Relaxed structures from a DFT study of N on C's site at the Si core of the basal 30° Shockley partial in SiC (P63mc)

They can include metastable forms and reference structures, such as a clean host or a free molecule. Learned potentials proposed many of the starting structures, and made any amorphous part.

The defect in the dipole's cell (C447NSi448, charge -1), relaxed in r2SCAN:
896
Lattice="19.1785 -20.1684 -0.681 18.2296 20.1684 0.7312 0 0 12.3107" pbc="T T T"
Si 11.867 0.265 0.046
Si 17.145 0.311 0.033
Si 20.817 -2.2 0.136
C 15.396 -0.331 0.088
C 17.267 -17.956 0.187
Si 20.834 -17.331 0.19
C 20.889 -15.44 0.248
C 20.897 -5.352 0.244
Si 19.105 -4.729 0.231
C 19.053 -2.833 0.161
C 24.436 -2.791 0.186
Si 15.491 -2.22 0.195
Si 26.214 -2.137 0.197
C 15.553 -15.433 0.287
Si 19.116 -14.811 0.26
C 19.145 -12.912 0.297
C 24.505 -12.925 0.317
Si 15.591 -12.291 0.332
Si 20.929 -12.291 0.296
C 15.594 -10.404 0.329
C 20.934 -10.397 0.305
Si 17.371 -9.773 0.305
Si 22.715 -9.763 0.325
C 17.362 -7.879 0.286
C 22.707 -7.859 0.318
Si 15.582 -7.262 0.301
Si 20.918 -7.245 0.285
C 15.562 -5.376 0.274
Si 13.781 -4.757 0.313
Si 24.475 -4.694 0.279
C 13.742 -2.864 0.277
Si 10.248 -2.317 0.337
C 13.81 -12.904 0.373
C 10.258 -10.394 0.432
C 26.289 -10.402 0.384
Si 12.039 -9.776 0.381
C 12.032 -7.894 0.359
Si 10.253 -7.286 0.42
Si 26.285 -7.212 0.391
C 10.248 -5.415 0.423
C 26.281 -5.297 0.358
Si 28.071 -9.768 0.45
C 28.067 -7.854 0.475
Si 8.478 -4.785 0.496
Si 29.894 -4.695 0.539
C 8.486 -2.907 0.534
C 31.671 -5.348 0.594
C 29.935 -2.792 0.595
Si 4.996 -2.219 0.647
Si 8.664 0.249 0.589
C 3.218 -2.845 0.662
Si 31.753 -2.189 0.685
C 5.072 -0.327 0.744
C 31.874 -0.296 0.832
Si 3.323 0.316 0.771
Si 35.419 0.327 0.832
Si 30.145 0.348 0.908
C 3.425 2.204 0.868
Si 7.049 2.788 0.933
C 8.848 2.116 0.985
C 30.178 2.242 1.011
Si 33.741 2.848 0.958
C 7.091 4.686 0.995
Si 5.303 5.337 0.963
Si 7.113 7.86 1.042
Si 10.697 5.296 1.121
Si 32.024 5.374 1.075
C 10.692 7.212 1.125
Si 28.49 2.981 1.174
C 28.481 4.816 1.158
C 26.71 7.294 1.239
Si 12.473 7.853 1.207
Si 28.491 7.902 1.18
C 12.465 9.754 1.215
Si 24.927 10.399 1.231
C 24.928 12.279 1.225
Si 12.472 12.925 1.246
C 25.011 2.254 1.315
C 12.498 4.684 1.258
C 23.183 4.752 1.328
Si 16.077 5.349 1.329
Si 21.403 5.373 1.347
Si 26.71 5.422 1.252
C 16.053 7.246 1.285
C 21.385 7.263 1.313
Si 17.828 7.876 1.307
Si 23.156 7.895 1.29
C 17.818 9.765 1.293
C 23.15 9.774 1.268
Si 14.248 10.391 1.261
Si 19.596 10.4 1.294
C 14.252 12.291 1.28
C 19.603 12.292 1.299
Si 17.827 12.916 1.307
Si 23.158 12.909 1.27
C 17.851 14.804 1.337
C 23.173 14.791 1.3
Si 16.08 15.44 1.335
Si 21.408 15.432 1.335
Si 25.07 0.354 1.443
C 14.341 2.189 1.422
C 19.707 2.216 1.43
Si 12.523 2.786 1.352
Si 17.917 2.837 1.428
Si 23.222 2.869 1.374
C 17.866 4.726 1.361
C 16.13 17.334 1.395
Si 17.921 17.968 1.412
C 23.344 -0.295 1.529
Si 19.806 0.321 1.537
C 18 19.86 1.489
C 18.06 -0.322 1.577
Si 14.451 0.298 1.601
C 19.929 -17.958 1.714
Si 18.164 -17.328 1.734
C 16.394 -2.847 1.734
C 21.732 -2.821 1.697
Si 18.15 -2.211 1.688
Si 23.501 -2.181 1.692
C 12.663 -0.352 1.694
C 18.217 -15.438 1.793
Si 16.448 -14.808 1.827
Si 21.793 -14.818 1.797
C 21.823 -12.915 1.833
Si 18.256 -12.292 1.841
C 18.261 -10.401 1.843
Si 20.04 -9.769 1.841
C 14.694 -7.882 1.849
C 20.031 -7.871 1.826
Si 18.248 -7.254 1.818
C 18.226 -5.365 1.782
C 23.583 -5.331 1.819
Si 16.441 -4.74 1.795
Si 21.782 -4.718 1.777
C 27.206 -2.718 1.815
Si 12.828 -2.234 1.808
C 16.475 -12.913 1.863
Si 12.929 -12.279 1.921
Si 23.608 -12.295 1.854
C 12.927 -10.4 1.911
C 23.611 -10.395 1.87
Si 14.704 -9.774 1.871
Si 25.394 -9.76 1.914
C 25.388 -7.846 1.919
Si 12.913 -7.268 1.886
Si 23.598 -7.23 1.861
C 12.894 -5.381 1.869
Si 11.113 -4.759 1.945
Si 27.191 -4.655 1.902
Si 9.366 -9.776 1.98
C 9.362 -7.901 1.964
Si 7.589 -7.277 2.024
Si 28.966 -7.223 2.031
C 7.597 -5.402 2.045
C 28.975 -5.315 2.047
C 11.067 -2.833 1.951
Si 5.837 -4.749 2.104
Si 7.663 -2.258 2.115
Si 29.051 -2.158 2.142
Si 32.58 -4.721 2.157
C 5.875 -2.857 2.161
C 32.629 -2.825 2.223
Si 2.346 -2.205 2.212
C 7.825 -0.367 2.192
Si 34.43 -2.197 2.261
C 2.417 -0.313 2.288
Si 0.664 0.324 2.31
Si 6.022 0.29 2.272
C 34.515 -0.304 2.359
Si 32.759 0.334 2.398
Si 27.637 0.558 2.359
C 6.125 2.176 2.439
Si 4.341 2.82 2.425
C 29.268 -0.289 2.45
C 32.833 2.221 2.487
C 4.396 4.714 2.486
Si 9.779 2.727 2.615
Si 31.084 2.865 2.569
C 9.792 4.646 2.624
C 31.124 4.75 2.616
Si 8 5.309 2.558
C 8.011 7.223 2.587
C 27.61 2.376 2.705
Si 29.374 5.41 2.701
C 29.377 7.288 2.709
Si 9.793 7.849 2.654
C 9.788 9.757 2.679
Si 11.569 10.393 2.745
Si 25.845 2.925 2.838
C 25.824 4.793 2.806
Si 13.395 5.329 2.8
C 13.376 7.231 2.761
C 24.044 7.281 2.827
Si 15.154 7.866 2.812
Si 20.494 7.884 2.85
Si 25.818 7.903 2.785
C 15.144 9.759 2.806
C 20.486 9.77 2.831
C 25.816 9.776 2.763
Si 16.925 10.395 2.829
Si 22.262 10.402 2.812
C 11.569 12.301 2.77
C 16.931 12.291 2.841
C 22.267 12.289 2.812
Si 15.152 12.917 2.829
Si 20.494 12.916 2.839
C 11.608 2.136 2.894
C 22.359 2.231 2.932
Si 15.238 2.824 2.95
C 15.192 4.713 2.868
C 20.527 4.736 2.897
Si 18.744 5.36 2.893
Si 24.051 5.398 2.854
C 18.722 7.254 2.853
C 15.177 14.808 2.859
C 20.515 14.801 2.868
Si 18.748 15.437 2.885
C 18.793 17.33 2.941
C 26.056 -0.243 2.988
Si 22.445 0.336 3.05
C 17.038 2.206 2.976
Si 20.576 2.849 2.954
C 15.404 -0.335 3.133
C 20.7 -0.311 3.095
Si 17.149 0.31 3.09
C 19.051 -2.834 3.241
Si 20.814 -2.199 3.216
C 17.264 -17.956 3.262
Si 20.835 -17.332 3.265
C 20.89 -15.441 3.325
Si 19.115 -14.811 3.338
C 15.563 -5.377 3.348
C 20.896 -5.353 3.322
Si 19.104 -4.73 3.31
C 13.743 -2.868 3.334
C 24.449 -2.785 3.263
Si 15.491 -2.223 3.26
Si 26.237 -2.119 3.282
Si 11.791 0.255 3.294
C 15.552 -15.433 3.363
C 19.145 -12.913 3.375
C 24.503 -12.922 3.395
Si 15.59 -12.291 3.409
Si 20.929 -12.292 3.373
C 15.593 -10.404 3.404
C 20.934 -10.397 3.382
Si 17.371 -9.774 3.382
Si 22.715 -9.764 3.402
C 12.033 -7.894 3.436
C 17.362 -7.879 3.362
C 22.706 -7.861 3.395
Si 15.583 -7.263 3.378
Si 20.918 -7.245 3.363
C 26.283 -5.298 3.433
Si 13.782 -4.759 3.386
Si 24.48 -4.69 3.356
C 13.809 -12.905 3.45
C 10.258 -10.393 3.51
C 26.289 -10.402 3.462
Si 12.038 -9.777 3.457
Si 28.071 -9.768 3.527
Si 10.253 -7.288 3.488
Si 26.285 -7.212 3.468
C 10.247 -5.418 3.493
C 28.067 -7.854 3.552
Si 8.475 -4.791 3.585
Si 29.894 -4.699 3.623
C 8.474 -2.918 3.645
Si 10.228 -2.316 3.597
C 31.671 -5.35 3.672
C 3.218 -2.844 3.733
C 29.933 -2.802 3.689
Si 4.997 -2.219 3.716
Si 31.748 -2.185 3.771
C 5.081 -0.326 3.787
Si 3.326 0.316 3.829
Si 8.592 0.263 3.838
C 31.855 -0.294 3.93
Si 35.42 0.327 3.909
C 3.427 2.203 3.942
Si 30.103 0.356 4.007
Si 7.035 2.803 4.019
Si 33.736 2.849 4.035
Si 5.3 5.342 4.042
C 8.813 2.139 4.082
C 30.198 2.24 4.109
C 7.084 4.697 4.074
Si 7.112 7.86 4.12
C 10.218 -0.507 4.159
Si 28.478 2.933 4.237
Si 10.699 5.297 4.196
Si 32.023 5.371 4.151
C 10.692 7.213 4.201
C 12.504 4.689 4.33
C 28.482 4.803 4.25
Si 26.712 5.417 4.329
C 26.71 7.294 4.317
Si 12.473 7.852 4.284
Si 28.49 7.902 4.258
C 12.465 9.754 4.293
C 23.15 9.776 4.346
Si 14.249 10.39 4.339
Si 24.927 10.4 4.309
C 24.929 12.28 4.301
Si 12.472 12.924 4.324
Si 23.158 12.91 4.346
C 24.995 2.263 4.394
Si 12.536 2.796 4.424
C 17.864 4.725 4.439
C 23.179 4.754 4.405
Si 16.075 5.348 4.407
Si 21.403 5.374 4.425
C 16.053 7.245 4.363
C 21.384 7.265 4.391
Si 17.828 7.876 4.384
Si 23.154 7.897 4.368
C 17.818 9.764 4.371
Si 19.596 10.399 4.372
C 14.252 12.291 4.358
C 19.603 12.292 4.377
Si 17.827 12.916 4.385
C 17.851 14.804 4.415
C 23.173 14.791 4.373
Si 16.08 15.44 4.413
Si 21.408 15.433 4.41
Si 25.111 0.371 4.5
C 14.358 2.191 4.494
C 19.705 2.215 4.508
Si 17.915 2.835 4.506
Si 23.222 2.869 4.452
C 16.13 17.333 4.472
Si 17.921 17.967 4.49
C 23.363 -0.288 4.588
Si 19.796 0.32 4.617
C 18 19.86 4.568
C 18.042 -0.32 4.657
Si 14.536 0.297 4.663
C 19.931 -17.959 4.791
Si 18.163 -17.329 4.812
C 16.384 -2.843 4.813
C 21.734 -2.819 4.772
Si 18.143 -2.21 4.766
Si 23.505 -2.174 4.764
C 12.848 -0.368 4.751
C 18.217 -15.439 4.87
Si 16.448 -14.81 4.904
Si 21.79 -14.813 4.875
C 16.474 -12.913 4.941
C 21.821 -12.913 4.911
Si 18.255 -12.292 4.918
Si 23.608 -12.295 4.932
C 18.26 -10.401 4.921
C 23.611 -10.394 4.948
Si 14.709 -9.779 4.949
Si 20.039 -9.769 4.918
C 14.705 -7.895 4.927
C 20.03 -7.871 4.903
Si 18.246 -7.254 4.896
Si 23.598 -7.231 4.937
C 12.927 -5.42 4.946
C 18.222 -5.364 4.86
C 23.583 -5.334 4.893
Si 16.436 -4.739 4.873
Si 21.784 -4.717 4.853
C 27.196 -2.731 4.896
Si 12.873 -2.261 4.882
Si 12.929 -12.277 4.999
C 12.929 -10.398 4.989
Si 25.394 -9.76 4.991
C 9.365 -7.894 5.043
C 25.389 -7.846 4.996
Si 12.93 -7.288 4.963
Si 11.153 -4.838 5.019
Si 27.189 -4.659 4.981
C 11.167 -3.009 5.02
Si 9.367 -9.774 5.058
Si 7.588 -7.278 5.103
Si 28.965 -7.225 5.11
C 7.589 -5.407 5.126
C 28.973 -5.321 5.127
Si 5.827 -4.756 5.182
Si 32.583 -4.723 5.233
C 5.842 -2.87 5.24
Si 7.6 -2.25 5.197
Si 29.022 -2.147 5.22
C 32.635 -2.829 5.299
Si 2.352 -2.205 5.289
Si 34.433 -2.197 5.338
C 7.614 -0.358 5.292
C 2.435 -0.313 5.364
C 34.524 -0.305 5.435
Si 0.671 0.322 5.387
Si 5.926 0.306 5.364
C 29.155 -0.262 5.515
Si 32.772 0.335 5.468
C 6.101 2.189 5.52
Si 4.331 2.832 5.504
C 32.844 2.221 5.57
Si 31.097 2.863 5.641
C 4.39 4.722 5.564
Si 8.002 5.309 5.635
Si 9.797 2.741 5.683
C 9.798 4.654 5.701
C 31.126 4.75 5.696
C 8.011 7.223 5.665
Si 9.793 7.848 5.731
C 27.586 2.372 5.786
Si 29.375 5.416 5.771
C 13.375 7.229 5.84
C 29.379 7.293 5.787
C 9.788 9.756 5.756
C 25.816 9.778 5.84
Si 11.57 10.392 5.822
C 11.569 12.3 5.848
C 10.244 -0.516 5.898
Si 25.835 2.931 5.906
C 15.19 4.713 5.949
C 25.819 4.798 5.884
Si 13.392 5.325 5.881
Si 24.05 5.4 5.928
C 18.722 7.254 5.93
C 24.042 7.283 5.904
Si 15.154 7.865 5.89
Si 20.494 7.885 5.927
Si 25.819 7.903 5.861
C 15.144 9.758 5.884
C 20.486 9.77 5.91
Si 16.925 10.394 5.907
Si 22.262 10.403 5.89
C 16.931 12.29 5.919
C 22.268 12.291 5.889
Si 15.152 12.916 5.906
Si 20.495 12.917 5.916
C 15.178 14.806 5.937
C 20.517 14.802 5.946
C 25.946 -0.286 6.046
C 11.638 2.154 5.953
C 22.359 2.23 6.011
Si 15.235 2.823 6.031
Si 20.577 2.848 6.033
C 20.527 4.735 5.975
Si 18.745 5.36 5.97
Si 18.749 15.438 5.963
C 18.796 17.331 6.019
Si 22.456 0.336 6.116
Si 27.587 0.553 6.145
C 17.037 2.206 6.059
C 15.396 -0.33 6.244
C 20.707 -0.312 6.168
Si 11.867 0.265 6.201
Si 17.145 0.311 6.188
C 17.267 -17.956 6.342
Si 20.833 -17.331 6.345
C 19.052 -2.834 6.316
C 24.431 -2.8 6.341
Si 20.817 -2.2 6.291
C 15.553 -15.434 6.443
C 20.889 -15.44 6.403
Si 19.115 -14.811 6.415
C 17.362 -7.879 6.442
Si 20.918 -7.245 6.44
C 15.562 -5.376 6.429
C 20.897 -5.353 6.399
Si 19.105 -4.73 6.386
Si 24.473 -4.697 6.434
C 13.742 -2.864 6.432
Si 15.491 -2.22 6.351
Si 26.207 -2.139 6.351
C 13.808 -12.905 6.529
C 19.145 -12.913 6.452
C 24.505 -12.925 6.473
Si 15.59 -12.291 6.488
Si 20.928 -12.292 6.451
C 15.593 -10.404 6.485
C 20.934 -10.397 6.46
C 26.289 -10.402 6.54
Si 12.038 -9.777 6.536
Si 17.371 -9.774 6.461
Si 22.715 -9.763 6.48
C 12.033 -7.894 6.514
C 22.706 -7.86 6.473
Si 15.582 -7.263 6.456
Si 26.285 -7.212 6.546
C 26.28 -5.299 6.513
Si 13.781 -4.757 6.469
Si 10.248 -2.317 6.492
C 10.258 -10.395 6.588
Si 28.071 -9.768 6.605
C 28.067 -7.854 6.63
Si 10.253 -7.287 6.575
C 10.248 -5.415 6.578
C 31.672 -5.351 6.749
Si 8.478 -4.785 6.651
Si 29.896 -4.699 6.695
C 8.486 -2.907 6.689
Si 8.664 0.249 6.745
C 3.218 -2.845 6.817
C 29.938 -2.802 6.755
Si 4.996 -2.219 6.803
Si 31.754 -2.19 6.841
C 5.072 -0.327 6.899
Si 3.322 0.316 6.926
C 31.877 -0.298 6.989
Si 35.419 0.326 6.987
C 3.425 2.204 7.023
Si 30.145 0.347 7.063
C 8.848 2.116 7.141
Si 7.049 2.788 7.088
Si 33.74 2.847 7.114
C 7.091 4.686 7.15
Si 5.303 5.337 7.119
C 30.197 2.241 7.184
Si 32.022 5.372 7.23
Si 7.113 7.86 7.198
Si 28.483 2.97 7.308
C 28.487 4.822 7.327
Si 10.697 5.296 7.277
C 10.692 7.212 7.28
Si 28.491 7.899 7.337
C 12.498 4.684 7.414
Si 26.711 5.419 7.401
C 16.053 7.245 7.441
C 26.709 7.295 7.395
Si 12.473 7.853 7.362
Si 23.154 7.896 7.445
C 12.465 9.754 7.371
C 17.818 9.765 7.449
C 23.15 9.775 7.425
Si 14.249 10.39 7.416
Si 19.596 10.4 7.449
Si 24.927 10.399 7.387
C 14.253 12.291 7.435
C 24.928 12.279 7.38
Si 12.472 12.923 7.401
Si 23.158 12.909 7.426
C 24.997 2.251 7.475
Si 12.523 2.786 7.507
Si 23.223 2.866 7.53
C 17.866 4.726 7.517
C 23.181 4.752 7.483
Si 16.077 5.349 7.485
Si 21.403 5.373 7.503
C 21.385 7.264 7.469
Si 17.828 7.876 7.462
C 19.603 12.292 7.455
Si 17.827 12.916 7.462
C 17.851 14.804 7.492
C 23.173 14.79 7.455
Si 16.08 15.44 7.491
Si 21.408 15.432 7.49
Si 25.071 0.351 7.591
C 14.341 2.189 7.577
C 19.709 2.216 7.587
Si 17.919 2.837 7.584
C 16.13 17.334 7.551
Si 17.921 17.967 7.568
C 18 19.86 7.645
C 18.06 -0.322 7.732
C 23.341 -0.298 7.683
Si 19.807 0.32 7.692
Si 18.15 -2.211 7.844
Si 23.499 -2.183 7.845
C 12.664 -0.352 7.849
Si 14.452 0.298 7.756
C 19.93 -17.958 7.87
Si 18.165 -17.328 7.889
C 18.217 -15.438 7.948
C 18.226 -5.365 7.937
Si 16.441 -4.74 7.95
Si 21.781 -4.719 7.932
C 16.394 -2.847 7.89
C 21.729 -2.823 7.852
Si 16.449 -14.809 7.982
Si 21.793 -14.818 7.952
C 16.475 -12.913 8.018
C 21.823 -12.915 7.988
Si 18.256 -12.292 7.996
Si 23.608 -12.295 8.009
C 18.261 -10.401 7.998
C 23.611 -10.395 8.025
Si 14.704 -9.774 8.026
Si 20.04 -9.769 7.996
C 14.694 -7.882 8.005
C 20.031 -7.871 7.981
Si 12.913 -7.268 8.041
Si 18.248 -7.254 7.974
Si 23.597 -7.231 8.016
C 12.894 -5.381 8.024
C 23.581 -5.334 7.975
C 27.205 -2.722 7.969
Si 12.828 -2.235 7.964
Si 12.929 -12.28 8.078
C 12.927 -10.401 8.067
Si 9.366 -9.777 8.135
Si 25.394 -9.761 8.069
C 9.362 -7.901 8.12
C 25.388 -7.847 8.075
Si 11.113 -4.759 8.1
Si 27.191 -4.656 8.057
C 11.067 -2.833 8.106
Si 7.589 -7.277 8.179
Si 28.966 -7.224 8.187
C 7.597 -5.402 8.201
C 28.975 -5.317 8.204
Si 5.837 -4.749 8.259
Si 32.581 -4.722 8.312
C 5.875 -2.857 8.316
Si 7.663 -2.258 8.271
Si 29.051 -2.16 8.294
C 7.825 -0.367 8.348
C 32.629 -2.826 8.379
Si 2.346 -2.205 8.367
Si 34.431 -2.197 8.417
C 2.418 -0.313 8.443
Si 6.022 0.29 8.428
C 34.517 -0.305 8.516
Si 0.664 0.324 8.465
Si 27.632 0.54 8.503
C 29.271 -0.294 8.608
Si 32.761 0.334 8.553
C 6.125 2.176 8.595
Si 4.341 2.82 8.58
C 4.396 4.714 8.641
C 32.84 2.22 8.651
Si 31.091 2.864 8.721
Si 8 5.309 8.713
C 8.01 7.223 8.742
Si 9.779 2.727 8.771
C 9.792 4.646 8.78
C 31.126 4.749 8.776
Si 9.793 7.849 8.809
C 9.788 9.756 8.834
C 27.609 2.356 8.888
Si 29.374 5.406 8.854
C 13.376 7.231 8.917
C 29.377 7.285 8.871
Si 25.819 7.902 8.938
C 25.816 9.775 8.919
Si 11.569 10.393 8.9
C 11.569 12.301 8.925
C 11.608 2.136 9.049
Si 25.847 2.921 8.98
C 15.192 4.713 9.024
C 25.826 4.79 8.96
Si 13.395 5.329 8.955
Si 18.745 5.36 9.049
Si 24.053 5.397 9.005
C 18.722 7.254 9.009
C 24.044 7.28 8.982
Si 15.154 7.866 8.967
Si 20.494 7.884 9.005
C 15.144 9.759 8.962
C 20.486 9.769 8.987
Si 16.925 10.395 8.985
Si 22.262 10.402 8.968
C 16.931 12.291 8.996
C 22.267 12.289 8.968
Si 15.152 12.916 8.984
Si 20.494 12.916 8.994
C 15.177 14.807 9.015
C 20.515 14.801 9.024
Si 18.748 15.437 9.04
C 26.05 -0.252 9.146
C 17.038 2.206 9.132
C 22.364 2.229 9.093
Si 15.238 2.824 9.105
Si 20.579 2.848 9.113
C 20.528 4.735 9.054
C 18.793 17.33 9.096
Si 17.149 0.31 9.246
Si 22.445 0.335 9.203
C 15.405 -0.335 9.288
C 20.7 -0.311 9.251
C 17.268 -17.956 9.419
Si 20.835 -17.332 9.421
C 19.051 -2.834 9.397
C 24.446 -2.788 9.417
Si 15.491 -2.223 9.416
Si 20.814 -2.2 9.371
Si 26.233 -2.123 9.433
Si 11.791 0.255 9.45
C 15.555 -15.433 9.52
C 20.89 -15.441 9.48
Si 19.116 -14.811 9.493
C 19.145 -12.912 9.53
Si 20.929 -12.292 9.529
C 20.934 -10.397 9.538
Si 17.371 -9.773 9.538
C 17.362 -7.879 9.518
Si 15.583 -7.263 9.534
Si 20.918 -7.245 9.519
C 15.563 -5.377 9.504
C 20.896 -5.353 9.478
Si 13.783 -4.759 9.541
Si 19.104 -4.73 9.465
Si 24.478 -4.691 9.51
C 13.743 -2.868 9.489
C 13.811 -12.905 9.607
C 24.503 -12.922 9.55
Si 15.591 -12.291 9.564
C 15.594 -10.404 9.559
C 26.289 -10.402 9.618
Si 12.038 -9.776 9.612
Si 22.715 -9.764 9.558
C 12.033 -7.894 9.591
C 22.706 -7.861 9.551
Si 10.253 -7.288 9.643
Si 26.285 -7.212 9.623
C 10.247 -5.417 9.648
C 26.282 -5.298 9.589
C 10.257 -10.393 9.666
Si 28.071 -9.768 9.683
C 28.067 -7.854 9.707
Si 8.475 -4.791 9.74
C 31.671 -5.349 9.828
Si 29.893 -4.699 9.778
C 8.474 -2.918 9.8
C 29.932 -2.799 9.846
Si 10.228 -2.316 9.753
C 3.218 -2.844 9.889
Si 4.997 -2.219 9.872
Si 31.749 -2.186 9.926
C 5.081 -0.326 9.943
Si 3.326 0.316 9.984
Si 8.592 0.263 9.993
C 31.856 -0.293 10.087
Si 35.422 0.327 10.065
C 3.428 2.203 10.098
Si 30.107 0.353 10.153
C 8.813 2.139 10.237
Si 7.034 2.803 10.174
Si 33.742 2.849 10.192
C 7.084 4.697 10.229
Si 5.3 5.342 10.197
C 10.218 -0.506 10.314
C 30.195 2.237 10.276
Si 32.027 5.372 10.306
Si 7.112 7.859 10.275
Si 28.495 2.935 10.369
C 28.477 4.787 10.42
Si 10.699 5.297 10.351
C 10.692 7.213 10.357
Si 12.473 7.852 10.439
Si 28.491 7.904 10.414
C 12.465 9.754 10.449
C 12.504 4.689 10.485
Si 26.711 5.416 10.478
C 16.053 7.245 10.518
C 21.386 7.263 10.547
C 26.712 7.29 10.473
Si 17.828 7.876 10.54
Si 23.156 7.894 10.522
C 17.818 9.764 10.526
C 23.151 9.773 10.503
Si 14.248 10.39 10.494
Si 19.596 10.399 10.527
Si 24.927 10.399 10.464
C 14.252 12.291 10.513
C 19.603 12.291 10.533
C 24.929 12.28 10.457
Si 12.472 12.924 10.479
Si 17.827 12.916 10.54
Si 23.158 12.91 10.501
C 23.173 14.791 10.528
Si 25.11 0.365 10.646
C 14.358 2.191 10.649
C 25.021 2.259 10.557
Si 12.536 2.796 10.579
Si 23.229 2.868 10.611
C 17.865 4.724 10.595
C 23.185 4.752 10.56
Si 16.075 5.348 10.562
Si 21.405 5.372 10.58
C 17.852 14.804 10.57
Si 16.08 15.44 10.568
Si 21.408 15.433 10.565
C 16.131 17.333 10.628
Si 17.921 17.967 10.646
C 23.364 -0.288 10.745
C 19.705 2.215 10.665
Si 17.915 2.835 10.662
C 18.001 19.859 10.724
C 18.042 -0.32 10.813
Si 14.536 0.297 10.819
Si 19.796 0.32 10.772
C 19.933 -17.959 10.947
C 21.735 -2.819 10.928
Si 18.143 -2.21 10.922
Si 23.505 -2.175 10.917
C 12.848 -0.368 10.906
Si 18.165 -17.329 10.967
C 18.218 -15.438 11.026
Si 21.79 -14.813 11.03
C 18.222 -5.364 11.016
Si 16.436 -4.739 11.028
Si 21.784 -4.717 11.009
C 16.384 -2.843 10.969
Si 12.873 -2.261 11.038
Si 16.45 -14.809 11.059
C 16.475 -12.912 11.096
C 21.821 -12.913 11.066
Si 18.256 -12.292 11.074
Si 23.608 -12.295 11.087
C 12.929 -10.398 11.144
C 18.261 -10.401 11.076
C 23.612 -10.394 11.104
Si 14.709 -9.779 11.104
Si 20.04 -9.769 11.074
Si 25.394 -9.76 11.147
C 14.705 -7.894 11.082
C 20.03 -7.871 11.059
Si 12.93 -7.288 11.119
Si 18.246 -7.254 11.051
Si 23.598 -7.23 11.093
C 12.927 -5.42 11.102
C 23.584 -5.332 11.05
Si 27.188 -4.66 11.136
C 27.194 -2.729 11.05
Si 12.931 -12.277 11.154
Si 9.367 -9.772 11.213
C 9.364 -7.893 11.198
C 25.389 -7.846 11.152
Si 11.153 -4.838 11.174
C 11.167 -3.009 11.176
Si 7.588 -7.278 11.258
Si 28.965 -7.225 11.265
C 7.589 -5.407 11.281
C 28.972 -5.32 11.282
Si 5.827 -4.755 11.338
Si 32.583 -4.722 11.389
C 5.842 -2.87 11.395
Si 2.353 -2.205 11.445
Si 7.6 -2.25 11.352
Si 29.014 -2.145 11.371
C 7.614 -0.358 11.448
C 32.635 -2.827 11.454
Si 34.433 -2.197 11.493
C 2.436 -0.313 11.52
Si 0.672 0.322 11.543
Si 5.926 0.306 11.519
C 34.524 -0.305 11.59
Si 32.773 0.336 11.622
C 29.142 -0.239 11.665
C 6.101 2.189 11.675
C 32.845 2.222 11.726
Si 4.331 2.832 11.659
C 4.39 4.722 11.719
Si 9.797 2.741 11.838
Si 31.103 2.867 11.794
Si 8.002 5.309 11.79
C 8.011 7.223 11.82
C 9.798 4.654 11.857
C 31.128 4.752 11.851
Si 29.38 5.419 11.927
C 29.38 7.292 11.941
Si 9.793 7.848 11.887
C 9.788 9.756 11.912
N 27.581 2.376 11.956
C 25.835 4.782 12.039
Si 13.392 5.325 12.036
C 13.375 7.229 11.995
Si 15.154 7.865 12.045
Si 25.821 7.904 12.016
C 15.144 9.759 12.04
C 25.817 9.777 11.995
Si 11.569 10.393 11.978
Si 22.263 10.402 12.045
C 11.569 12.301 12.003
C 22.268 12.29 12.045
C 10.244 -0.516 12.053
C 11.638 2.154 12.108
Si 25.819 2.933 12.067
C 15.19 4.712 12.104
C 20.529 4.735 12.13
Si 18.745 5.36 12.126
Si 24.052 5.393 12.084
C 18.723 7.254 12.086
C 24.048 7.276 12.06
Si 20.495 7.884 12.083
C 20.487 9.77 12.065
Si 16.925 10.394 12.062
C 16.931 12.29 12.074
Si 15.152 12.916 12.062
Si 20.495 12.916 12.072
C 15.178 14.807 12.092
C 20.517 14.802 12.101
Si 18.749 15.438 12.118
C 25.954 -0.263 12.199
C 17.036 2.206 12.213
C 22.362 2.229 12.166
Si 15.235 2.823 12.186
Si 20.577 2.847 12.188
C 18.796 17.331 12.174
C 20.708 -0.311 12.324
Si 22.456 0.336 12.272
Si 27.592 0.552 12.318
